Relaxed surfaces of AlSb (F-43m)

Miller indices refer to the conventional cell with roughly a = 6.1 Å. A slab's termination, or an adsorbate's site, needn't be the most stable one. Unless it was free, the lattice is the bulk crystal's, which may come from another functional.

A (100) slab (10 Al and 10 Sb atoms), relaxed in r2SCAN+rVV10:
20
Lattice="6.1584 0 0 0 6.1584 0 0 0 29.6759" pbc="T T F"
Sb 1.772 1.767 8.541
Sb 4.387 4.392 8.541
Al 0 0 8.782
Al 3.079 0 10.183
Al 0 3.079 10.173
Sb 4.634 1.53 11.757
Sb 1.524 4.628 11.757
Al 0 0 13.313
Al 3.079 3.079 13.282
Sb 1.552 1.54 14.838
Sb 4.607 4.619 14.838
Al 3.079 0 16.394
Al 0 3.079 16.363
Sb 4.634 1.549 17.919
Sb 1.524 4.609 17.919
Al 0 0 19.502
Al 3.079 3.079 19.493
Al 0 3.079 20.894
Sb 1.772 1.312 21.135
Sb 4.387 4.846 21.135

A (211) slab (24 Al and 24 Sb atoms), relaxed in r2SCAN+rVV10 with the first 20 atoms held:
48
Lattice="8.7092 0 0 0 10.6666 0 0 0 29.3649" pbc="T T F"
Al 2.177 0 12.168
Al 6.532 0 12.168
Sb 2.177 8 12.168
Sb 6.532 8 12.168
Sb 0 4.444 13.425
Sb 4.355 4.444 13.425
Al 0 7.111 13.425
Al 4.355 7.111 13.425
Sb 2.177 0.889 14.682
Sb 6.532 0.889 14.682
Al 2.177 3.556 14.682
Al 6.532 3.556 14.682
Al 0 0 15.94
Al 4.355 0 15.94
Sb 0 8 15.94
Sb 4.355 8 15.94
Sb 2.177 4.444 17.197
Sb 6.532 4.444 17.197
Al 2.177 7.111 17.197
Al 6.532 7.111 17.197
Sb 6.532 0.649 6.918
Sb 0.104 7.75 8.131
Sb 4.251 7.75 8.131
Al 4.856 10.185 8.651
Al 8.208 10.185 8.651
Al 6.532 2.236 8.932
Sb 2.177 4.332 9.337
Al 6.532 7.357 9.489
Al 2.177 6.997 9.667
Sb 6.532 4.636 9.834
Sb 4.38 0.958 10.869
Sb 8.684 0.958 10.869
Al 0.13 3.715 10.879
Al 4.224 3.715 10.879
Sb 0.101 0.929 18.454
Sb 4.254 0.929 18.454
Al 4.366 3.634 18.548
Al 8.698 3.634 18.548
Al 6.532 10.554 19.191
Sb 2.177 8.095 19.719
Sb 6.532 7.978 19.802
Al 2.177 0.141 20.019
Al 0.081 6.656 20.381
Al 4.274 6.656 20.381
Sb 4.601 4.218 21.161
Sb 8.463 4.218 21.161
Al 2.177 3.184 21.502
Sb 2.177 0.805 22.479
